Relaxed structures: Cmcm YGe3(010) on Pm-3m ZrIr3(100)

5 cells of YGe3(010) on 5 of ZrIr3(100), with [20-1] along [012]; the film is strained by +1.5% and −1.4% in the plane and +0.2% along its normal. The learned potential PET-MAD placed the film on the substrate, for up to three pairs of terminations. DFT then relaxed up to 6 Å on each side of the interface, with the rest of the substrate held and the rest of the film rigid, and the same atoms of each slab alone.

The interface (60 Ge, 45 Ir, 20 Y and 15 Zr atoms), relaxed in r2SCAN+rVV10:
140
Lattice="3.9427 7.8855 0 -7.8855 3.9427 0 0 0 44.8" pbc="T T F"
Ir -1.968 1.968 7.215
Zr -7.881 3.942 7.164
Zr -3.939 3.942 7.164
Zr 0.004 3.942 7.164
Ir -5.911 5.911 7.215
Ir -1.968 5.911 7.215
Ir 1.975 5.911 7.215
Zr -3.939 7.885 7.164
Zr 0.004 7.885 7.164
Ir -1.968 9.854 7.215
Ir -3.939 1.969 9.106
Ir 0.003 1.969 9.106
Ir -5.912 3.942 9.107
Ir -1.969 3.942 9.107
Ir -3.939 5.912 9.106
Ir 0.003 5.912 9.106
Ir -5.912 7.885 9.107
Ir -1.969 7.885 9.107
Ir 1.973 7.885 9.107
Ir -3.939 9.854 9.106
Zr -0.002 0.001 11.123
Ir -1.972 1.971 11.081
Zr -3.945 3.943 11.123
Zr -0.002 3.943 11.123
Ir -5.915 5.913 11.081
Ir -1.972 5.913 11.081
Ir 1.971 5.913 11.081
Zr -3.945 7.886 11.123
Zr -0.002 7.886 11.123
Ir -1.972 9.856 11.081
Ir -3.946 1.974 13.057
Ir -0.003 1.97 13.063
Ir -5.91 3.933 13.066
Ir -1.972 3.942 13.071
Ir 1.966 3.952 13.066
Ir -3.941 5.915 13.063
Ir 0.002 5.911 13.057
Ir -1.973 7.876 13.068
Ir 1.971 7.894 13.068
Ir -3.943 9.857 13.063
Zr -7.869 3.947 15.008
Zr -3.923 3.948 15.028
Zr -0.021 3.937 15.028
Ir -5.915 5.914 15.017
Zr -3.961 7.881 15.008
Zr -0.001 7.885 14.952
Ir -1.983 1.97 15.069
Ir -1.961 5.915 15.07
Ir 1.977 5.927 15.061
Ir -1.978 9.843 15.061
Ir 0.006 1.972 16.935
Ir -3.95 5.912 16.938
Ir 0.027 5.909 16.944
Ir -0.029 9.861 16.943
Ir -5.938 3.98 17.012
Ir -5.892 7.848 17.012
Ir -1.917 7.882 17.036
Ir 1.916 7.889 17.034
Ir -3.944 9.856 17.017
Ir -1.972 3.941 17.25
Ge -3.789 7.895 18.644
Ge 3.787 7.874 18.643
Ge 1.967 5.721 18.694
Ge -5.915 5.914 18.674
Ge 0 7.884 18.665
Ge -1.967 10.05 18.694
Ge -0.854 2.566 19.121
Ge -3.34 2.811 19.133
Ge -0.602 5.07 19.134
Ge -3.088 5.315 19.121
Y -3.943 9.853 21.072
Y 0.842 3.55 21.254
Y -4.785 4.327 21.253
Y -1.598 6.755 21.274
Y 1.6 9.007 21.271
Ge 0.387 0.778 22.192
Ge -1.971 3.938 22.197
Ge 1.188 6.304 22.189
Ge -4.329 7.099 22.191
Ge -1.187 9.459 22.188
Ge -0.788 2.362 23.765
Ge -3.154 5.516 23.765
Ge 0.001 7.881 23.765
Ge -5.519 8.67 23.765
Ge -2.365 11.036 23.765
Y -3.548 2.755 24.741
Y -0.394 5.121 24.741
Y -5.914 5.909 24.741
Y 2.76 7.487 24.741
Y -2.76 8.275 24.741
Ge 0.393 0.786 26.992
Ge 0.789 3.542 27.02
Ge -1.972 3.941 26.992
Ge -4.731 4.33 27.02
Ge 1.182 6.306 26.992
Ge -1.577 6.696 27.02
Ge -4.338 7.095 26.992
Ge 1.578 9.062 27.02
Ge -1.184 9.46 26.992
Ge -3.942 9.85 27.02
Ge 0.788 3.543 29.491
Ge -1.969 3.933 29.463
Ge -4.731 4.331 29.491
Ge -7.489 4.721 29.463
Ge 1.185 6.299 29.463
Ge -1.577 6.697 29.491
Ge -4.335 7.087 29.463
Ge 1.577 9.063 29.491
Ge -1.181 9.453 29.463
Ge -3.943 9.851 29.491
Y -0.788 2.36 31.742
Y -3.153 5.514 31.742
Y 0.001 7.879 31.742
Y -5.519 8.668 31.742
Y -2.365 11.034 31.742
Ge -3.547 2.754 32.718
Ge -0.393 5.12 32.718
Ge -5.913 5.908 32.718
Ge 2.761 7.485 32.718
Ge -2.759 8.274 32.718
Ge 0.791 3.544 34.313
Ge -4.729 4.332 34.313
Ge -1.575 6.698 34.313
Ge 1.579 9.064 34.313
Ge -3.94 9.852 34.313
Y -1.969 3.936 35.213
Y -7.489 4.725 35.213
Y 1.185 6.302 35.213
Y -4.335 7.09 35.213
Y -1.181 9.456 35.213
Ge -0.775 2.369 37.667
Ge -3.54 2.747 37.658
Ge -6.295 3.157 37.667
Ge -0.386 5.113 37.658
Ge -3.141 5.523 37.667
Ge -5.906 5.901 37.658
Ge 2.768 7.478 37.658
Ge 0.014 7.888 37.667
Ge -2.752 8.267 37.658
Ge -5.506 8.677 37.667

The strained slab of Cmcm YGe3(010) alone (60 Ge and 20 Y atoms), relaxed in r2SCAN+rVV10:
80
Lattice="3.9427 7.8855 0 -7.8855 3.9427 0 0 0 33.6" pbc="T T F"
Ge -3.353 2.777 7.074
Ge -0.549 5.098 7.1
Ge -5.983 5.928 7.139
Ge 0.009 7.88 7.25
Ge -0.927 2.664 7.982
Ge -2.924 5.143 8.057
Ge -7.491 4.449 8.445
Ge -4.345 7.301 8.435
Ge -1.315 9.557 8.549
Ge 1.342 6.206 8.551
Y 0.827 3.521 10.048
Y -4.78 4.349 10.037
Y -1.545 6.736 10.012
Y 1.565 9.044 10
Y -3.939 9.836 10.024
Ge -1.974 3.946 10.902
Ge 0.383 0.791 11.065
Ge 1.179 6.306 11.078
Ge -4.321 7.075 11.06
Ge -1.164 9.458 11.078
Ge -0.786 2.357 12.573
Ge -3.152 5.511 12.573
Ge 0.003 7.877 12.573
Ge -5.517 8.665 12.573
Ge -2.363 11.031 12.573
Y -3.546 2.75 13.55
Y -0.392 5.116 13.55
Y -5.912 5.904 13.55
Y 2.762 7.482 13.55
Y -2.758 8.27 13.55
Ge 0.791 3.537 15.829
Ge -1.971 3.936 15.8
Ge -4.729 4.326 15.829
Ge -7.49 4.724 15.8
Ge 1.184 6.301 15.8
Ge -1.575 6.691 15.829
Ge -4.336 7.09 15.8
Ge 1.58 9.057 15.829
Ge -1.182 9.456 15.8
Ge -3.94 9.845 15.829
Ge 0.79 3.538 18.3
Ge -1.967 3.928 18.272
Ge -4.73 4.327 18.3
Ge -7.487 4.717 18.272
Ge 1.187 6.294 18.272
Ge -1.575 6.692 18.3
Ge -4.333 7.082 18.272
Ge 1.579 9.058 18.3
Ge -1.179 9.448 18.272
Ge -3.941 9.846 18.3
Y -0.786 2.355 20.551
Y -3.151 5.509 20.551
Y 0.003 7.875 20.551
Y -5.517 8.663 20.551
Y -2.363 11.029 20.551
Ge -3.545 2.749 21.526
Ge -0.391 5.115 21.526
Ge -5.911 5.903 21.526
Ge 2.763 7.48 21.526
Ge -2.757 8.269 21.526
Ge 0.793 3.539 23.122
Ge -4.727 4.327 23.122
Ge -1.573 6.693 23.122
Ge 1.581 9.059 23.122
Ge -3.938 9.847 23.122
Y -1.967 3.931 24.022
Y -7.487 4.72 24.022
Y 1.187 6.297 24.022
Y -4.333 7.086 24.022
Y -1.179 9.451 24.022
Ge -0.773 2.364 26.475
Ge -3.538 2.742 26.466
Ge -6.293 3.152 26.475
Ge -0.384 5.108 26.466
Ge -3.139 5.518 26.475
Ge -5.904 5.896 26.466
Ge 2.77 7.473 26.466
Ge 0.016 7.884 26.475
Ge -2.75 8.262 26.466
Ge -5.504 8.672 26.475

The interface (60 Ge, 45 Ir, 20 Y and 15 Zr atoms), relaxed in r2SCAN+rVV10:
140
Lattice="3.9427 7.8855 0 -7.8855 3.9427 0 0 0 44.8" pbc="T T F"
Ir -1.968 1.968 7.332
Zr -7.881 3.942 7.282
Zr -3.939 3.942 7.282
Zr 0.004 3.942 7.282
Ir -5.911 5.911 7.332
Ir -1.968 5.911 7.332
Ir 1.975 5.911 7.332
Zr -3.939 7.885 7.282
Zr 0.004 7.885 7.282
Ir -1.968 9.854 7.332
Ir -3.939 1.969 9.224
Ir 0.003 1.969 9.224
Ir -5.912 3.942 9.224
Ir -1.969 3.942 9.224
Ir -3.939 5.912 9.224
Ir 0.003 5.912 9.224
Ir -5.912 7.885 9.224
Ir -1.969 7.885 9.224
Ir 1.973 7.885 9.224
Ir -3.939 9.854 9.224
Zr -0.002 0.001 11.241
Ir -1.972 1.971 11.198
Zr -3.945 3.943 11.241
Zr -0.002 3.943 11.241
Ir -5.915 5.913 11.198
Ir -1.972 5.913 11.198
Ir 1.971 5.913 11.198
Zr -3.945 7.886 11.241
Zr -0.002 7.886 11.241
Ir -1.972 9.856 11.198
Ir -0.006 1.976 13.176
Ir -5.915 3.943 13.179
Ir 1.967 3.933 13.179
Ir -1.972 3.952 13.179
Ir -3.943 5.911 13.18
Ir 0 5.91 13.173
Ir -1.971 7.885 13.177
Ir 1.97 7.884 13.187
Ir -3.941 9.862 13.181
Ir -0.004 9.851 13.182
Zr -3.971 3.917 15.1
Zr -0.007 3.947 15.142
Zr -3.911 7.916 15.091
Ir -1.958 1.993 15.16
Zr -7.862 3.955 15.153
Ir -5.907 5.929 15.183
Ir -1.978 5.904 15.196
Ir 1.954 5.886 15.158
Zr -0.019 7.861 15.152
Ir -1.964 9.856 15.197
Ir -3.944 5.914 16.997
Ir 1.972 7.887 16.989
Ir -3.915 1.967 17.079
Ir -2.013 3.9 17.147
Ir -5.871 7.893 17.105
Ir -3.997 9.853 17.099
Ir 0.002 1.978 17.158
Ir 0.012 5.904 17.203
Ir -1.984 7.942 17.228
Ir -5.916 3.874 17.276
Ge -1.903 1.684 18.716
Ge -3.961 4.277 18.744
Ge 1.96 6.232 18.734
Ge -3.907 7.565 18.742
Ge -6.865 5.014 19.16
Ge -0.98 6.908 19.179
Ge -2.939 10.245 19.176
Ge 1.118 3.574 19.271
Ge -1.13 4.441 19.281
Ge -0.686 9.372 19.309
Ge -1.739 1.394 21.256
Ge -4.105 4.592 21.292
Ge 1.846 6.483 21.27
Ge -3.746 7.359 21.301
Ge -1.535 4.087 21.645
Ge -6.893 4.926 21.57
Ge -0.972 6.946 21.612
Ge -3.429 10.153 21.573
Ge 1.528 3.72 21.656
Ge -0.374 9.786 21.666
Y -0.157 2.589 23.795
Y -5.677 3.377 23.795
Y -2.523 5.743 23.795
Y 0.631 8.109 23.795
Y -4.888 8.897 23.795
Ge -2.917 2.983 24.771
Ge 0.237 5.349 24.771
Ge -5.282 6.137 24.771
Ge 3.392 7.715 24.771
Ge -2.128 8.503 24.771
Ge -1.735 1.408 26.357
Ge 1.419 3.774 26.357
Ge -4.1 4.562 26.357
Ge -0.946 6.928 26.357
Ge -3.312 10.082 26.357
Y -1.341 4.167 27.334
Y -6.861 4.956 27.334
Y 1.813 6.533 27.334
Y -3.706 7.321 27.334
Y -0.552 9.687 27.334
Ge -0.158 2.588 29.613
Ge -2.919 2.987 29.584
Ge -5.677 3.377 29.613
Ge 0.235 5.353 29.584
Ge -2.523 5.743 29.613
Ge -5.285 6.141 29.584
Ge 3.389 7.718 29.584
Ge 0.631 8.108 29.613
Ge -2.131 8.507 29.584
Ge -4.889 8.897 29.613
Ge -0.158 2.589 32.084
Ge -2.916 2.979 32.056
Ge -5.678 3.378 32.084
Ge 0.238 5.345 32.056
Ge -2.524 5.743 32.084
Ge -5.282 6.133 32.056
Ge 3.392 7.711 32.056
Ge 0.63 8.109 32.084
Ge -2.127 8.499 32.056
Ge -4.89 8.898 32.084
Y -1.732 1.405 34.312
Y 1.422 3.771 34.312
Y -4.098 4.559 34.312
Y -0.944 6.925 34.312
Y -3.309 10.079 34.312
Ge -1.336 4.166 35.284
Ge -6.856 4.955 35.284
Ge 1.818 6.532 35.284
Ge -3.702 7.32 35.284
Ge -0.548 9.686 35.284
Ge -0.154 2.589 36.99
Ge -5.674 3.378 36.99
Ge -2.52 5.744 36.99
Ge 0.635 8.109 36.99
Ge -4.885 8.898 36.99
Y -2.914 2.985 37.54
Y 0.24 5.351 37.54
Y -5.28 6.139 37.54
Y 3.394 7.716 37.54
Y -2.126 8.505 37.54

The strained slab of Cmcm YGe3(010) alone (60 Ge and 20 Y atoms), relaxed in r2SCAN+rVV10:
80
Lattice="3.9427 7.8855 0 -7.8855 3.9427 0 0 0 32" pbc="T T F"
Ge -1.335 4.152 6.747
Ge -6.856 4.939 6.746
Ge 1.819 6.518 6.747
Ge -3.701 7.306 6.746
Ge -0.547 9.672 6.746
Ge -1.729 1.391 6.769
Ge 1.423 3.759 6.769
Ge -4.095 4.548 6.769
Ge -0.943 6.912 6.769
Ge -3.308 10.068 6.769
Ge -1.736 1.397 9.234
Ge 1.419 3.762 9.234
Ge -1.342 4.16 9.204
Ge -4.101 4.55 9.234
Ge -6.861 4.949 9.204
Ge 1.812 6.525 9.204
Ge -0.946 6.916 9.234
Ge -3.708 7.314 9.204
Ge -0.553 9.68 9.204
Ge -3.312 10.069 9.234
Y -0.161 2.583 11.52
Y -5.681 3.372 11.52
Y -2.527 5.737 11.52
Y 0.628 8.103 11.52
Y -4.892 8.891 11.52
Ge -2.921 2.977 12.495
Ge 0.234 5.343 12.495
Ge -5.286 6.132 12.495
Ge 3.388 7.709 12.495
Ge -2.132 8.497 12.495
Ge -1.739 1.402 14.082
Ge 1.416 3.768 14.082
Ge -4.104 4.556 14.082
Ge -0.95 6.922 14.082
Ge -3.316 10.076 14.082
Y -1.345 4.162 15.058
Y -6.864 4.95 15.058
Y 1.81 6.527 15.058
Y -3.71 7.316 15.058
Y -0.556 9.681 15.058
Ge -0.161 2.583 17.337
Ge -2.923 2.981 17.309
Ge -5.681 3.371 17.337
Ge 0.231 5.347 17.309
Ge -2.527 5.737 17.337
Ge -5.289 6.135 17.309
Ge 3.385 7.713 17.309
Ge 0.627 8.102 17.337
Ge -2.134 8.501 17.309
Ge -4.893 8.891 17.337
Ge -0.162 2.583 19.808
Ge -2.92 2.974 19.78
Ge -5.682 3.372 19.808
Ge 0.234 5.339 19.78
Ge -2.528 5.738 19.808
Ge -5.285 6.128 19.78
Ge 3.389 7.705 19.78
Ge 0.626 8.103 19.808
Ge -2.131 8.493 19.78
Ge -4.893 8.892 19.808
Y -1.736 1.399 22.036
Y 1.418 3.765 22.036
Y -4.102 4.554 22.036
Y -0.948 6.919 22.036
Y -3.313 10.073 22.036
Ge -1.34 4.16 23.009
Ge -6.86 4.949 23.009
Ge 1.814 6.526 23.009
Ge -3.706 7.314 23.009
Ge -0.552 9.68 23.009
Ge -0.158 2.583 24.715
Ge -5.678 3.372 24.715
Ge -2.523 5.738 24.715
Ge 0.631 8.103 24.715
Ge -4.889 8.892 24.715
Y -2.918 2.979 25.265
Y 0.236 5.345 25.265
Y -5.284 6.133 25.265
Y 3.391 7.71 25.265
Y -2.129 8.499 25.265

The interface (60 Ge, 45 Ir, 20 Y and 15 Zr atoms), relaxed in r2SCAN+rVV10:
140
Lattice="3.9427 7.8855 0 -7.8855 3.9427 0 0 0 44.8" pbc="T T F"
Ir -3.94 1.973 7.01
Ir 0.003 1.973 7.01
Ir -5.91 3.937 7.01
Ir -1.967 3.937 7.01
Ir -3.939 5.916 7.01
Ir 0.003 5.916 7.01
Ir -5.91 7.88 7.01
Ir -1.967 7.88 7.01
Ir 1.976 7.88 7.01
Ir -3.94 9.859 7.01
Ir -1.97 1.97 8.852
Zr -7.883 3.945 8.892
Zr -3.94 3.945 8.892
Zr 0.003 3.945 8.892
Ir -5.913 5.913 8.852
Ir -1.97 5.913 8.852
Ir 1.973 5.913 8.852
Zr -3.94 7.887 8.892
Zr 0.003 7.887 8.892
Ir -1.97 9.856 8.852
Ir -3.941 1.971 10.852
Ir 0.002 1.971 10.852
Ir -5.913 3.941 10.853
Ir -1.97 3.941 10.853
Ir -3.941 5.914 10.852
Ir 0.002 5.914 10.852
Ir -5.913 7.884 10.853
Ir -1.97 7.884 10.853
Ir 1.973 7.884 10.853
Ir -3.941 9.856 10.852
Zr -0.003 0.009 12.797
Ir -1.963 1.965 12.805
Zr -3.931 3.947 12.803
Zr 0.002 3.941 12.816
Ir -5.906 5.915 12.805
Ir -1.978 5.909 12.806
Ir 1.967 5.916 12.805
Zr -3.952 7.877 12.803
Zr 0.005 7.871 12.797
Ir -1.97 9.854 12.787
Ir -3.922 1.962 14.77
Ir 0.04 1.968 14.841
Ir -1.948 3.912 14.841
Ir -5.918 3.969 14.784
Ir 1.952 3.966 14.844
Ir -3.941 5.912 14.847
Ir -0.038 5.907 14.842
Ir -1.966 7.852 14.787
Ir 1.972 7.881 14.82
Ir -3.962 9.858 14.772
Ir -1.968 9.856 16.569
Ir -1.956 1.915 16.724
Zr -3.965 3.882 16.684
Ir 1.952 5.96 16.724
Zr -3.918 7.942 16.695
Zr -0.062 7.932 16.733
Zr -3.883 11.768 16.735
Zr 0 3.933 16.776
Ir -5.874 5.927 16.794
Ir -2.008 5.889 16.8
Ge -0.5 1.59 18.836
Ge 0.463 6.256 18.823
Ge -3.134 1.844 18.907
Ge -2 9.816 18.94
Ge -4.78 9.943 18.911
Ge -2.558 4.496 18.995
Ge -5.517 4.7 18.956
Ge -2.409 7.073 18.975
Ge -5.327 7.276 18.998
Ge -0.003 3.92 19.549
Y -0.757 8.246 21.18
Y -3.208 11.41 21.18
Y -3.955 5.883 21.385
Y -1.639 2.739 21.467
Y 1.619 5.094 21.471
Ge 1.152 2.31 22.319
Ge -4.404 3.118 22.297
Ge -1.174 5.518 22.319
Ge 1.961 7.858 22.315
Ge -3.506 8.65 22.297
Ge -0.011 3.913 23.885
Ge -5.531 4.702 23.885
Ge -2.377 7.067 23.885
Ge 0.777 9.433 23.885
Ge -4.742 10.222 23.885
Y -0.406 1.153 24.861
Y -2.771 4.307 24.861
Y 0.383 6.673 24.861
Y -5.137 7.461 24.861
Y -1.983 9.827 24.861
Ge 1.17 2.338 27.112
Ge -1.588 2.728 27.14
Ge -4.35 3.127 27.112
Ge 1.566 5.093 27.14
Ge -1.196 5.492 27.112
Ge -3.954 5.882 27.14
Ge 1.958 7.858 27.112
Ge -0.8 8.248 27.14
Ge -3.561 8.646 27.112
Ge -3.165 11.402 27.14
Ge -1.589 2.729 29.611
Ge -4.347 3.119 29.583
Ge 1.565 5.094 29.611
Ge -1.193 5.484 29.583
Ge -3.955 5.883 29.611
Ge -6.712 6.273 29.583
Ge 1.962 7.85 29.583
Ge -0.801 8.249 29.611
Ge -3.558 8.639 29.583
Ge -3.166 11.403 29.611
Y -0.011 3.911 31.862
Y -5.531 4.7 31.862
Y -2.376 7.065 31.862
Y 0.778 9.431 31.862
Y -4.742 10.22 31.862
Ge -0.405 1.151 32.838
Ge -2.771 4.306 32.838
Ge 0.384 6.671 32.838
Ge -5.136 7.46 32.838
Ge -1.982 9.825 32.838
Ge -1.587 2.73 34.433
Ge 1.568 5.095 34.433
Ge -3.952 5.884 34.433
Ge -0.798 8.249 34.433
Ge -3.164 11.404 34.433
Y -4.347 3.122 35.333
Y -1.192 5.488 35.333
Y -6.712 6.277 35.333
Y 1.962 7.854 35.333
Y -3.558 8.642 35.333
Ge -0.398 1.144 37.778
Ge 0.002 3.92 37.787
Ge -2.764 4.299 37.778
Ge -5.518 4.709 37.787
Ge 0.391 6.664 37.778
Ge -2.364 7.074 37.787
Ge -5.129 7.453 37.778
Ge 0.79 9.44 37.787
Ge -1.975 9.818 37.778
Ge -4.729 10.229 37.787
